Relaxed structures: Fm-3m NbC(100) on Fm-3m Cu(111)

5 cells of NbC(100) on 9 of Cu(111), with [001] along [1-21]; the film is strained by +1.5% and −2.3% in the plane and +0.3% along its normal. The learned potential PET-MAD placed the film on the substrate, for up to three pairs of terminations. DFT then relaxed up to 6 Å on each side of the interface, with the rest of the substrate held and the rest of the film rigid, and the same atoms of each slab alone.

The interface (30 C, 54 Cu and 30 Nb atoms), relaxed in r2SCAN+rVV10:
114
Lattice="0 4.3716 0 -11.3577 -2.1858 0 0 0 38.4" pbc="T T F"
Cu -10.095 -1.462 7.326
Cu -8.833 0.724 7.326
Cu -6.309 0.724 7.326
Cu -3.785 0.724 7.326
Cu -1.261 0.724 7.326
Cu -7.571 2.909 7.326
Cu -5.047 2.909 7.326
Cu -2.523 2.909 7.326
Cu 0.001 2.909 7.326
Cu -8.834 -0.734 9.353
Cu -6.31 -0.734 9.353
Cu -10.096 1.452 9.353
Cu -7.572 1.452 9.353
Cu -5.048 1.452 9.353
Cu -2.524 1.452 9.353
Cu 0 1.452 9.353
Cu -3.786 3.638 9.353
Cu -1.262 3.638 9.353
Cu -11.353 -2.184 11.386
Cu -10.091 0.002 11.386
Cu -7.567 0.002 11.386
Cu -5.043 0.002 11.386
Cu -2.519 0.002 11.386
Cu -8.829 2.188 11.386
Cu -6.305 2.188 11.386
Cu -3.781 2.188 11.386
Cu -1.257 2.188 11.386
Cu -10.089 -1.478 13.449
Cu -7.577 -1.429 13.416
Cu -11.342 0.741 13.447
Cu -3.791 0.708 13.448
Cu -6.302 0.758 13.417
Cu -1.261 0.761 13.41
Cu -2.537 2.925 13.445
Cu -8.853 0.722 13.453
Cu -5.027 2.909 13.456
Cu -6.287 -0.677 15.402
Cu -7.592 1.504 15.4
Cu -1.26 3.71 15.399
Cu -8.875 -0.762 15.524
Cu -11.318 -0.726 15.452
Cu -5.005 1.427 15.526
Cu -2.562 1.455 15.451
Cu -10.075 1.426 15.639
Cu -3.805 3.611 15.641
Cu -7.582 0.062 17.321
Cu -6.314 2.248 17.319
Cu -1.269 2.248 17.27
Cu -2.475 0.055 17.536
Cu -0.059 0.054 17.529
Cu -5.165 0.044 17.773
Cu -8.733 2.23 17.775
Cu -10.147 0.033 17.854
Cu -3.752 2.218 17.855
C -5.796 -0.013 19.824
C -1.275 -0.014 19.77
C -8.109 2.175 19.825
C -10.356 -0.013 19.886
Nb -5.806 2.171 19.95
C -3.55 2.173 19.888
Nb -1.274 2.167 19.922
Nb -8.099 -0.014 19.951
Nb -3.544 -0.015 19.994
Nb -10.362 2.171 19.993
Nb -10.365 -0.013 22.137
C -8.089 -0.012 22.094
Nb -5.829 -0.012 22.131
C -3.547 -0.013 22.114
Nb -1.273 -0.014 22.136
C -10.357 2.172 22.114
Nb -8.075 2.172 22.131
C -5.816 2.173 22.093
Nb -3.541 2.172 22.137
C -1.274 2.173 22.087
Nb -8.084 -0.013 24.337
Nb -3.539 -0.013 24.337
Nb -10.364 2.172 24.337
Nb -5.822 2.172 24.338
Nb -1.274 2.172 24.342
C -10.359 -0.013 24.379
C -5.812 -0.013 24.374
C -1.274 -0.013 24.374
C -8.092 2.173 24.374
C -3.546 2.173 24.38
Nb -10.36 -0.013 26.604
C -8.088 -0.013 26.604
Nb -5.817 -0.013 26.604
C -3.545 -0.013 26.604
Nb -1.274 -0.013 26.604
C -10.36 2.173 26.604
Nb -8.088 2.173 26.604
C -5.817 2.173 26.604
Nb -3.545 2.173 26.604
C -1.274 2.173 26.604
Nb -8.09 -0.012 28.802
Nb -3.547 -0.012 28.802
Nb -10.362 2.174 28.802
Nb -5.819 2.174 28.802
Nb -1.276 2.174 28.802
C -10.361 -0.013 28.858
C -5.818 -0.013 28.858
C -1.275 -0.013 28.858
C -8.09 2.173 28.858
C -3.547 2.173 28.858
Nb -10.361 -0.01 30.926
Nb -5.817 -0.01 30.926
Nb -1.274 -0.01 30.926
Nb -8.089 2.175 30.926
Nb -3.546 2.175 30.926
C -8.088 -0.012 31.147
C -3.545 -0.012 31.147
C -10.359 2.174 31.147
C -5.816 2.173 31.147
C -1.273 2.174 31.147

The strained slab of Fm-3m NbC(100) alone (30 C and 30 Nb atoms), relaxed in r2SCAN+rVV10:
60
Lattice="0 4.3716 0 -11.3577 -2.1858 0 0 0 25.6" pbc="T T F"
C -10.354 0.008 7.157
C -5.811 0.008 7.157
C -1.268 0.008 7.157
C -8.083 2.194 7.157
C -3.54 2.194 7.157
Nb -8.083 0.008 7.331
Nb -3.54 0.008 7.331
Nb -10.354 2.194 7.331
Nb -5.811 2.194 7.331
Nb -1.268 2.194 7.331
C -8.083 0.008 9.412
C -3.54 0.008 9.412
C -10.354 2.194 9.412
C -5.811 2.194 9.412
C -1.268 2.194 9.412
Nb -10.354 0.008 9.468
Nb -5.811 0.008 9.468
Nb -1.268 0.008 9.468
Nb -8.083 2.194 9.468
Nb -3.54 2.194 9.468
C -10.354 0.008 11.704
Nb -8.082 0.008 11.651
C -5.811 0.008 11.704
Nb -3.539 0.008 11.651
C -1.268 0.007 11.704
Nb -10.354 2.194 11.651
C -8.082 2.193 11.704
Nb -5.811 2.194 11.651
C -3.539 2.193 11.704
Nb -1.268 2.194 11.651
Nb -10.354 0.008 13.929
C -8.082 0.008 13.929
Nb -5.811 0.008 13.929
C -3.539 0.008 13.929
Nb -1.268 0.008 13.929
C -10.354 2.193 13.929
Nb -8.082 2.193 13.929
C -5.811 2.194 13.929
Nb -3.539 2.193 13.929
C -1.268 2.193 13.929
Nb -8.084 0.008 16.127
Nb -3.541 0.008 16.127
Nb -10.356 2.194 16.127
Nb -5.812 2.194 16.127
Nb -1.269 2.194 16.127
C -10.355 0.007 16.183
C -5.812 0.007 16.183
C -1.269 0.007 16.183
C -8.084 2.193 16.183
C -3.541 2.193 16.183
Nb -10.354 0.01 18.251
Nb -5.811 0.01 18.251
Nb -1.268 0.01 18.251
Nb -8.083 2.196 18.251
Nb -3.54 2.196 18.251
C -8.082 0.008 18.473
C -3.538 0.008 18.473
C -10.353 2.194 18.473
C -5.81 2.194 18.473
C -1.267 2.194 18.473
